Relaxed structures: I4/mmm CaO2(001) on Pnma SrZnO2(101)

4 cells of CaO2(001) on 1 of SrZnO2(101), with [100] along [010]; the film is strained by +1.8% and −2.9% in the plane and +0.7% along its normal. The learned potential PET-MAD placed the film on the substrate, for up to three pairs of terminations. DFT then relaxed up to 6 Å on each side of the interface, with the rest of the substrate held and the rest of the film rigid, and the same atoms of each slab alone.

The interface (24 Ca, 80 O, 16 Sr and 16 Zn atoms), relaxed in r2SCAN+rVV10:
136
Lattice="3.3329 0 0 0 12.7135 0 0 0 53.76" pbc="T T F"
Sr 0.833 8.679 7.386
Zn 0.835 2.182 7.535
O 2.501 3.225 7.559
O 2.498 6.949 7.595
Sr 0.833 5.063 8.136
O 2.498 10.3 8.119
O 0.831 0.495 8.242
Zn 0.832 11.342 8.536
Zn 2.499 7.295 9.538
Sr 2.498 0.746 10.029
O 2.497 5.438 10.082
O 0.833 8.13 10.121
O 0.832 11.559 10.572
O 0.834 2.646 10.657
Zn 2.501 3.643 10.793
Sr 2.499 9.82 11.244
Sr 0.833 6.057 11.998
Zn 0.833 12.179 12.496
O 2.5 0.517 12.674
O 2.5 4.284 12.714
O 2.5 7.686 13.09
O 0.833 10.377 13.23
Sr 0.833 2.375 13.312
Zn 0.833 8.446 13.839
Zn 2.5 4.743 14.605
Sr 2.5 10.814 15.132
O 2.5 2.812 15.214
O 0.833 5.503 15.354
O 0.833 8.905 15.729
O 0.833 12.672 15.769
Zn 2.5 1.01 15.948
Sr 2.5 7.107 16.487
Sr 0.833 3.444 17.112
Zn 0.833 9.541 17.651
O 2.5 10.593 17.83
O 2.5 1.647 17.87
O 2.5 5.049 18.246
O 0.833 7.739 18.386
Sr 0.833 12.451 18.468
Zn 0.833 5.808 18.994
Zn 2.5 2.105 19.761
Sr 2.5 8.176 20.287
O 2.5 0.174 20.369
O 0.833 2.865 20.509
O 0.833 6.267 20.885
O 0.833 10.034 20.925
Zn 2.5 11.086 21.103
Sr 2.495 4.487 21.597
Sr 0.837 0.773 22.342
Zn 0.827 6.941 22.789
O 2.495 7.983 22.964
O 2.506 11.62 23.006
O 2.49 2.481 23.431
O 0.817 5.164 23.519
Sr 0.839 9.794 23.625
Zn 0.822 3.307 24.082
Zn 2.53 12.061 24.899
O 0.861 0.314 25.222
Sr 2.462 5.566 25.445
O 2.56 10.276 25.696
O 0.796 7.473 25.912
O 0.799 3.698 26.036
Sr 2.505 1.884 26.178
Zn 2.458 8.415 26.17
Ca 0.997 10.819 27.517
O 2.758 12.615 27.791
O 2.298 5.897 27.988
O 2.648 9.192 28.112
O 2.141 2.689 28.418
Ca 0.532 4.227 28.649
Ca 0.621 7.395 28.925
O 2.732 11.872 29.1
Ca 1.089 0.772 29.313
O 2.229 5.668 29.467
O 2.27 8.797 29.496
O 2.779 2.361 29.71
O 0.844 1.063 31.501
O 0.857 4.338 31.466
O 0.813 7.471 31.462
O 0.818 10.767 31.467
Ca 2.482 9.116 31.936
Ca 2.497 2.735 32.138
Ca 2.486 5.901 32.31
Ca 2.496 12.19 32.441
O 0.82 1.091 32.966
O 0.82 4.27 32.966
O 0.82 7.448 32.966
O 0.82 10.627 32.966
O 2.487 2.681 34.799
O 2.487 5.859 34.799
O 2.487 9.037 34.799
O 2.487 12.216 34.799
Ca 0.82 1.091 35.552
Ca 0.82 4.27 35.552
Ca 0.82 7.448 35.552
Ca 0.82 10.627 35.552
O 2.487 2.681 36.305
O 2.487 5.859 36.305
O 2.487 9.037 36.305
O 2.487 12.216 36.305
O 0.82 1.091 38.138
O 0.82 4.27 38.138
O 0.82 7.448 38.138
O 0.82 10.627 38.138
Ca 2.487 2.681 38.891
Ca 2.487 5.859 38.891
Ca 2.487 9.037 38.891
Ca 2.487 12.216 38.891
O 0.82 1.091 39.644
O 0.82 4.27 39.644
O 0.82 7.448 39.644
O 0.82 10.627 39.644
O 2.487 2.681 41.476
O 2.487 5.859 41.476
O 2.487 9.037 41.476
O 2.487 12.216 41.476
Ca 0.813 1.093 42.211
Ca 0.813 4.271 42.211
Ca 0.813 7.449 42.211
Ca 0.813 10.628 42.211
O 2.477 2.686 42.975
O 2.477 5.865 42.975
O 2.477 9.043 42.975
O 2.477 12.221 42.975
O 0.821 1.084 44.84
O 0.821 4.262 44.84
O 0.821 7.441 44.84
O 0.821 10.619 44.84
Ca 2.486 2.672 45.53
Ca 2.486 5.851 45.53
Ca 2.486 9.029 45.53
Ca 2.486 12.207 45.53
O 0.82 1.081 46.35
O 0.82 4.26 46.35
O 0.82 7.438 46.35
O 0.82 10.617 46.35

The strained slab of I4/mmm CaO2(001) alone (24 Ca and 48 O atoms), relaxed in r2SCAN+rVV10:
72
Lattice="3.3329 0 0 0 12.7135 0 0 0 32" pbc="T T F"
O 2.465 2.673 6.902
O 2.465 5.852 6.902
O 2.466 9.03 6.902
O 2.466 12.208 6.902
Ca 0.799 1.082 7.711
Ca 0.799 4.26 7.711
Ca 0.799 7.439 7.711
Ca 0.799 10.617 7.711
O 2.466 2.67 8.407
O 2.466 5.848 8.407
O 2.466 9.027 8.408
O 2.466 12.205 8.408
O 0.797 1.097 10.254
O 0.795 4.275 10.254
O 0.796 7.453 10.254
O 0.797 10.632 10.254
Ca 2.464 2.681 10.985
Ca 2.464 5.859 10.985
Ca 2.464 9.037 10.984
Ca 2.464 12.216 10.985
O 0.799 1.087 11.746
O 0.799 4.265 11.746
O 0.799 7.443 11.746
O 0.799 10.622 11.746
O 2.465 2.676 13.579
O 2.465 5.854 13.579
O 2.465 9.033 13.579
O 2.465 12.211 13.579
Ca 0.799 1.087 14.332
Ca 0.799 4.265 14.332
Ca 0.799 7.443 14.332
Ca 0.799 10.622 14.332
O 2.465 2.676 15.085
O 2.465 5.854 15.085
O 2.465 9.033 15.085
O 2.465 12.211 15.085
O 0.799 1.087 16.918
O 0.799 4.265 16.918
O 0.799 7.443 16.918
O 0.799 10.622 16.918
Ca 2.465 2.676 17.671
Ca 2.465 5.854 17.671
Ca 2.465 9.033 17.671
Ca 2.465 12.211 17.671
O 0.799 1.087 18.424
O 0.799 4.265 18.424
O 0.799 7.443 18.424
O 0.799 10.622 18.424
O 2.465 2.676 20.256
O 2.465 5.854 20.256
O 2.465 9.033 20.256
O 2.465 12.211 20.256
Ca 0.791 1.088 20.991
Ca 0.791 4.266 20.991
Ca 0.791 7.445 20.991
Ca 0.791 10.623 20.991
O 2.455 2.681 21.755
O 2.455 5.86 21.755
O 2.455 9.038 21.755
O 2.455 12.216 21.755
O 0.799 1.079 23.62
O 0.799 4.257 23.62
O 0.799 7.436 23.62
O 0.799 10.614 23.62
Ca 2.464 2.667 24.31
Ca 2.464 5.846 24.31
Ca 2.464 9.024 24.31
Ca 2.464 12.202 24.31
O 0.798 1.077 25.13
O 0.798 4.255 25.13
O 0.798 7.433 25.13
O 0.798 10.612 25.13

The interface (24 Ca, 80 O, 16 Sr and 16 Zn atoms), relaxed in r2SCAN+rVV10:
136
Lattice="3.3329 0 0 0 12.7135 0 0 0 53.76" pbc="T T F"
Zn 2.499 7.335 7.206
O 0.833 8.261 7.588
Sr 2.501 0.733 7.742
O 2.497 5.578 7.768
O 0.834 2.609 8.085
O 0.833 11.755 8.108
Zn 2.501 3.741 8.179
Sr 2.499 9.907 8.737
Sr 0.833 6.048 9.553
Zn 0.834 12.215 10.066
O 2.498 4.25 10.239
O 2.5 0.562 10.262
O 2.5 7.744 10.59
O 0.832 10.414 10.725
Sr 0.833 2.432 10.826
Zn 0.834 8.497 11.313
Zn 2.5 4.743 12.11
Sr 2.5 10.814 12.637
O 2.5 2.812 12.719
O 0.833 5.503 12.859
O 0.833 8.905 13.235
O 0.833 12.672 13.275
Zn 2.5 1.01 13.453
Sr 2.5 7.107 13.993
Sr 0.833 3.444 14.617
Zn 0.833 9.541 15.157
O 2.5 10.593 15.335
O 2.5 1.647 15.375
O 2.5 5.049 15.751
O 0.833 7.739 15.891
Sr 0.833 12.451 15.973
Zn 0.833 5.808 16.499
Zn 2.5 2.105 17.266
Sr 2.5 8.176 17.792
O 2.5 0.174 17.874
O 0.833 2.865 18.014
O 0.833 6.267 18.39
O 0.833 10.034 18.43
Zn 2.5 11.086 18.608
Sr 2.5 4.469 19.148
Sr 0.833 0.806 19.773
Zn 0.833 6.903 20.312
O 2.5 7.955 20.49
O 2.5 11.722 20.53
O 2.5 2.411 20.906
O 0.833 5.101 21.046
Sr 0.833 9.813 21.128
Zn 0.833 3.167 21.63
Zn 2.503 12.164 22.441
Sr 2.493 5.559 22.889
O 0.836 0.235 23.142
O 2.506 10.264 23.098
O 0.823 3.627 23.497
O 0.838 7.448 23.525
Zn 2.507 8.481 23.817
Sr 2.494 1.848 24.229
Sr 0.856 10.827 25.039
Zn 0.793 4.273 25.39
O 2.466 5.348 25.461
O 2.525 8.97 25.842
O 2.522 12.574 25.979
Sr 0.824 7.124 26.059
O 0.791 2.52 26.176
Zn 0.865 0.608 26.681
Ca 2.254 3.117 28.003
O 0.534 4.957 28.001
O 1.065 11.155 28.079
O 1.124 7.829 28.355
Ca 2.757 9.414 28.381
O 0.577 1.49 28.489
O 0.588 4.319 29.374
Ca 2.216 5.996 29.382
Ca 2.72 12.368 29.365
O 1.058 10.66 29.512
O 0.525 7.601 29.692
O 1.073 1.109 29.827
O 2.487 3.152 31.642
O 2.476 9.471 31.64
O 2.472 6.224 31.653
O 2.481 12.543 31.658
Ca 0.814 1.51 32.183
Ca 0.812 7.869 32.24
Ca 0.824 10.98 32.543
Ca 0.809 4.606 32.564
O 2.485 3.023 33.14
O 2.485 6.202 33.14
O 2.485 9.38 33.14
O 2.485 12.558 33.14
O 0.818 1.434 34.973
O 0.818 4.612 34.973
O 0.818 7.791 34.973
O 0.818 10.969 34.973
Ca 2.484 3.023 35.726
Ca 2.484 6.202 35.726
Ca 2.484 9.38 35.726
Ca 2.484 12.558 35.726
O 0.818 1.434 36.479
O 0.818 4.612 36.479
O 0.818 7.791 36.479
O 0.818 10.969 36.479
O 2.485 3.023 38.311
O 2.485 6.202 38.311
O 2.485 9.38 38.311
O 2.485 12.558 38.311
Ca 0.818 1.434 39.064
Ca 0.818 4.612 39.064
Ca 0.818 7.791 39.064
Ca 0.818 10.969 39.064
O 2.485 3.023 39.817
O 2.485 6.202 39.817
O 2.485 9.38 39.817
O 2.485 12.558 39.817
O 0.818 1.434 41.65
O 0.818 4.612 41.65
O 0.818 7.791 41.65
O 0.818 10.969 41.65
Ca 2.477 3.025 42.385
Ca 2.477 6.203 42.385
Ca 2.477 9.381 42.385
Ca 2.477 12.56 42.385
O 0.808 1.44 43.149
O 0.808 4.618 43.149
O 0.808 7.796 43.149
O 0.808 10.975 43.149
O 2.485 3.016 45.014
O 2.485 6.194 45.014
O 2.485 9.373 45.014
O 2.485 12.551 45.014
Ca 0.817 1.425 45.703
Ca 0.817 4.604 45.703
Ca 0.817 7.782 45.703
Ca 0.817 10.961 45.703
O 2.484 3.013 46.523
O 2.484 6.192 46.523
O 2.484 9.37 46.523
O 2.484 12.549 46.523
